Relaxed structures: P63mc MgTe(10-10) on P63/mmc MoSe2(0001)

2 cells of MgTe(10-10) on 7 of MoSe2(0001), with [1-213] along [5-4-10]; the film is strained by +2.0% and −3.9% in the plane and +1.1% along its normal. The learned potential PET-MAD placed the film on the substrate, for up to three pairs of terminations. DFT then relaxed up to 6 Å on each side of the interface, with the rest of the substrate held and the rest of the film rigid, and the same atoms of each slab alone.

The interface (20 Mg, 28 Mo, 56 Se and 20 Te atoms), relaxed in r2SCAN+rVV10:
124
Lattice="-1.655 8.5995 0 -6.6199 -5.733 0 0 0 57.6" pbc="T T F"
Se -6.615 -1.911 6.964
Se -3.305 -1.911 6.964
Se -4.96 0.955 6.964
Se -1.65 0.955 6.964
Se -6.615 3.822 6.964
Se -3.305 3.822 6.964
Se -1.65 6.688 6.964
Mo -6.617 -3.823 8.619
Mo -4.962 -0.956 8.619
Mo -1.652 -0.956 8.619
Mo -6.617 1.91 8.619
Mo -3.307 1.91 8.619
Mo -4.962 4.777 8.619
Mo -1.652 4.777 8.619
Se -6.617 -1.912 10.268
Se -3.307 -1.912 10.268
Se -4.962 0.954 10.268
Se -1.653 0.954 10.268
Se -6.617 3.821 10.268
Se -3.308 3.821 10.268
Se -1.653 6.687 10.268
Se -6.62 -3.822 13.552
Se -4.965 -0.955 13.552
Se -1.655 -0.956 13.552
Se -6.62 1.911 13.552
Se -3.31 1.911 13.552
Se -4.965 4.777 13.552
Se -1.655 4.777 13.552
Mo -6.62 -1.911 15.212
Mo -3.31 -1.911 15.212
Mo -4.965 0.956 15.212
Mo -1.655 0.955 15.212
Mo -6.62 3.822 15.212
Mo -3.31 3.822 15.212
Mo -1.655 6.689 15.212
Se -6.62 -3.822 16.871
Se -4.965 -0.955 16.871
Se -1.655 -0.956 16.871
Se -6.62 1.911 16.871
Se -3.31 1.911 16.871
Se -4.965 4.777 16.871
Se -1.655 4.777 16.871
Se -6.62 -1.911 20.115
Se -3.31 -1.911 20.115
Se -4.965 0.956 20.115
Se -1.655 0.955 20.115
Se -6.62 3.822 20.115
Se -3.31 3.822 20.115
Se -1.655 6.689 20.115
Mo -6.62 -3.822 21.775
Mo -4.965 -0.955 21.775
Mo -1.655 -0.956 21.775
Mo -6.62 1.911 21.775
Mo -3.31 1.911 21.775
Mo -4.965 4.777 21.775
Mo -1.655 4.777 21.775
Se -6.62 -1.911 23.434
Se -3.31 -1.911 23.434
Se -4.965 0.956 23.434
Se -1.655 0.955 23.434
Se -6.62 3.822 23.434
Se -3.31 3.822 23.434
Se -1.655 6.689 23.434
Se -6.655 -3.83 26.649
Se -4.983 -0.968 26.661
Se -1.677 -0.973 26.671
Se -6.65 1.889 26.651
Se -3.334 1.911 26.658
Se -4.987 4.771 26.655
Se -1.677 4.765 26.667
Mo -6.64 -1.927 28.319
Mo -3.333 -1.923 28.324
Mo -1.684 0.944 28.311
Mo -4.987 0.952 28.306
Mo -6.654 3.803 28.291
Mo -3.337 3.814 28.324
Mo -1.674 6.671 28.325
Se -6.647 -3.85 29.955
Se -1.671 -0.962 29.995
Se -4.984 -0.948 29.963
Se -6.638 1.904 29.974
Se -3.336 1.904 29.981
Se -5.019 4.757 29.951
Se -1.669 4.757 29.979
Te -6.136 -2.336 33.126
Te -3.624 4.793 33.117
Mg -2.839 7.345 33.322
Mg -5.314 0.143 33.644
Te -6.986 2.136 34.442
Te -2.774 0.673 34.467
Mg -5.962 4.799 34.514
Mg -1.825 3.359 34.56
Te -4.016 -2.901 37.133
Mg -3.098 -0.261 37.124
Mg -7.248 1.201 37.108
Te -1.526 4.285 37.157
Mg -6.412 -3.125 38.483
Te -0.714 -0.04 38.516
Te -4.852 1.393 38.516
Mg -3.929 4.042 38.483
Te -6.089 -2.192 41.092
Mg -5.175 0.459 41.125
Te -3.606 4.974 41.092
Mg -2.692 7.625 41.125
Te -2.783 0.677 42.502
Te -6.92 2.11 42.502
Mg -1.861 3.325 42.469
Mg -5.998 4.758 42.469
Te -4.02 -2.908 45.078
Mg -3.106 -0.257 45.111
Mg -7.243 1.176 45.111
Te -1.537 4.258 45.078
Mg -6.428 -3.166 46.396
Mg -3.945 4 46.396
Te -0.725 -0.07 46.527
Te -4.862 1.364 46.527
Te -6.116 -2.271 49.039
Te -3.633 4.895 49.039
Mg -5.179 0.452 49.207
Mg -2.697 7.618 49.207
Mg -2.047 2.788 49.787
Mg -6.184 4.222 49.787
Te -2.869 0.432 50.697
Te -7.007 1.865 50.697

The strained slab of P63mc MgTe(10-10) alone (20 Mg and 20 Te atoms), relaxed in r2SCAN+rVV10:
40
Lattice="-1.655 8.5995 0 -6.6199 -5.733 0 0 0 32" pbc="T T F"
Te -6.193 -2.464 7.098
Te -3.712 4.7 7.098
Mg -5.373 -0.113 8.025
Mg -2.893 7.054 8.023
Mg -1.885 3.287 8.583
Mg -6.023 4.717 8.584
Te -2.82 0.566 8.763
Te -6.96 1.997 8.762
Te -4.048 -2.976 11.271
Te -1.565 4.19 11.27
Mg -3.136 -0.335 11.399
Mg -7.275 1.098 11.4
Mg -6.425 -3.156 12.688
Te -0.728 -0.072 12.721
Te -4.865 1.362 12.721
Mg -3.943 4.01 12.688
Te -6.102 -2.224 15.297
Mg -5.188 0.427 15.33
Te -3.62 4.943 15.297
Mg -2.706 7.594 15.33
Te -2.796 0.645 16.707
Te -6.934 2.078 16.707
Mg -1.874 3.293 16.674
Mg -6.012 4.726 16.674
Te -4.033 -2.94 19.283
Mg -3.119 -0.289 19.315
Mg -7.257 1.144 19.315
Te -1.551 4.226 19.283
Mg -6.441 -3.198 20.601
Mg -3.959 3.968 20.601
Te -0.738 -0.101 20.732
Te -4.876 1.332 20.732
Te -6.129 -2.303 23.244
Te -3.647 4.863 23.244
Mg -5.193 0.42 23.412
Mg -2.71 7.587 23.412
Mg -2.06 2.757 23.991
Mg -6.198 4.19 23.991
Te -2.883 0.4 24.902
Te -7.02 1.833 24.902
